Relaxed structures from a DFT study of these cases:
- solid Zn(C9H12N2)(acac)2 (C9H12N2 has SMILES c1cc(N2CCCC2)ccn1); molecular crystal, 2 formula units per primitive cell
- gaseous Zn(C9H12N2)(acac)2 (C9H12N2 has SMILES c1cc(N2CCCC2)ccn1); 2 formula units per primitive cell

They can include metastable forms, forms that only their symmetry keeps from distorting, and reference structures, such as a clean host or a free molecule. Many lattices were held, and may come from another functional.

The crystal (ZnC19H26N2O4), relaxed in rev-vdW-DF2 with the lattice free:
{"group": "Fdd2", "cell": {"a": 11.087, "b": 27.391, "c": 12.176}, "sites": [["C", "8a", 0, 0, 0.7267], ["C", "16b", 0.006, 0.3731, 0.4363], ["C", "16b", 0.0256, 0.1123, 0.2376], ["C", "16b", 0.0612, 0.1369, 0.5557], ["C", "16b", 0.0634, 0.0113, 0.4333], ["C", "16b", 0.0878, 0.4105, 0.7412], ["C", "16b", 0.104, 0.4998, 0.4011], ["C", "16b", 0.1093, 0.4993, 0.2879], ["C", "16b", 0.11, 0.4996, 0.0486], ["C", "16b", 0.1198, 0.3429, 0.4371], ["H", "16b", 0.0108, 0.1138, 0.8517], ["H", "16b", 0.011, 0.4049, 0.4907], ["H", "16b", 0.0181, 0.3683, 0.0022], ["H", "16b", 0.0325, 0.1618, 0.6221], ["H", "16b", 0.0349, 0.1475, 0.2789], ["H", "16b", 0.053, 0.2488, 0.9971], ["H", "16b", 0.0577, 0.0511, 0.4216], ["H", "16b", 0.0634, 0.25, 0.1998], ["H", "16b", 0.0713, 0.1499, 0.9601], ["H", "16b", 0.0739, 0.2764, 0.8298], ["H", "16b", 0.0872, 0.1017, 0.5919], ["H", "16b", 0.0958, 0.2134, 0.8029], ["H", "16b", 0.1211, 0.4966, 0.8678], ["N", "8a", 0, 0, 0.6158], ["N", "8a", 0, 0, 0.9591], ["O", "16b", 0.1132, 0.3012, 0.3903], ["O", "16b", 0.1155, 0.4514, 0.695], ["Zn", "8a", 0, 0, 0.1265]]}

A free molecule (19 C, 26 H, 2 N, 4 O and 1 Zn atoms), relaxed in rev-vdW-DF2:
52
pbc="F F F"
H 0.535 3.478 -1.121
H 3.555 0.832 0.551
H -4.294 -2.155 -2.769
H -1.468 -3.916 3.575
H -1.076 1.611 -0.883
H 1.784 -0.892 0.735
H -1.657 -4.316 -3.255
H -3.45 -4.247 -3.25
H -2.551 -4.96 -1.87
H -5.109 0.676 -1.033
H -5.345 -0.105 -2.631
H -4.219 1.278 -2.441
H 1.869 -3.791 2.695
H 1.102 -4.908 1.555
H 0.595 -4.912 3.275
H -3.668 -1.306 3.999
H -3.511 -3.076 4.241
H -4.468 -2.413 2.876
H 2.364 4.495 -2.009
H 2.244 5.252 -0.396
H 4.543 2.81 1.094
H 5.11 2.523 -0.574
H 4.731 4.879 -2.153
H 4.266 6.325 -1.224
H 4.789 5.192 0.905
H 6.141 4.685 -0.137
O -1.396 -2.669 -1.209
O -2.549 -0.048 -0.877
O 0.233 -2.422 1.139
O -2.369 -1.316 1.698
C 0.875 2.527 -0.713
C 2.542 1.068 0.226
C -3.455 -1.866 -2.136
C -1.323 -3.178 2.786
C 2.219 2.341 -0.306
C -0.034 1.495 -0.578
C 1.564 0.096 0.327
C -2.441 -2.821 -1.936
C -3.457 -0.553 -1.62
C -0.105 -3.22 2.077
C -2.352 -2.238 2.589
N 3.146 3.326 -0.42
N 0.285 0.286 -0.065
C -2.549 -4.161 -2.628
C -4.61 0.365 -1.964
C 0.915 -4.278 2.438
C -3.565 -2.277 3.491
C 2.884 4.624 -1.046
C 4.523 3.21 0.067
C 4.282 5.227 -1.209
C 5.05 4.645 -0.016
Zn -1.126 -1.201 0.129

A free molecule (19 C, 26 H, 2 N, 4 O and 1 Zn atoms), relaxed in rev-vdW-DF2:
52
pbc="F F F"
H 3.573 0.811 0.51
H 0.528 3.518 -1.012
H -4.428 -1.949 -2.664
H -1.357 -4.158 3.372
H 1.797 -0.908 0.692
H -1.089 1.655 -0.779
H -1.819 -4.06 -3.429
H -3.609 -4.001 -3.329
H -2.639 -4.805 -2.05
H -4.334 1.452 -2.11
H -5.147 0.759 -0.698
H -5.472 0.084 -2.328
H 1.946 -3.973 2.402
H 1.146 -4.984 1.187
H 0.684 -5.139 2.914
H -3.521 -1.577 4.082
H -3.365 -3.361 4.182
H -4.368 -2.593 2.907
H 2.342 4.545 -1.926
H 2.262 5.26 -0.292
H 4.585 2.769 1.078
H 5.111 2.525 -0.61
H 4.706 4.924 -2.116
H 4.27 6.346 -1.137
H 4.839 5.154 0.948
H 6.163 4.669 -0.14
O -1.46 -2.563 -1.283
O -2.587 0.029 -0.726
O 0.27 -2.475 1.01
O -2.305 -1.412 1.743
C 2.554 1.061 0.218
C 0.872 2.555 -0.638
C -3.559 -1.702 -2.055
C -1.234 -3.359 2.641
C 2.225 2.349 -0.272
C 1.573 0.093 0.319
C -0.04 1.525 -0.506
C -2.537 -2.666 -1.97
C -3.533 -0.427 -1.452
C -0.042 -3.347 1.89
C -2.263 -2.401 2.557
N 3.155 3.331 -0.386
N 0.285 0.301 -0.035
C -2.678 -3.955 -2.749
C -4.701 0.51 -1.673
C 0.984 -4.434 2.128
C -3.442 -2.507 3.498
C 2.885 4.646 -0.973
C 4.543 3.196 0.063
C 4.282 5.248 -1.152
C 5.075 4.631 0.007
Zn -1.125 -1.188 0.138
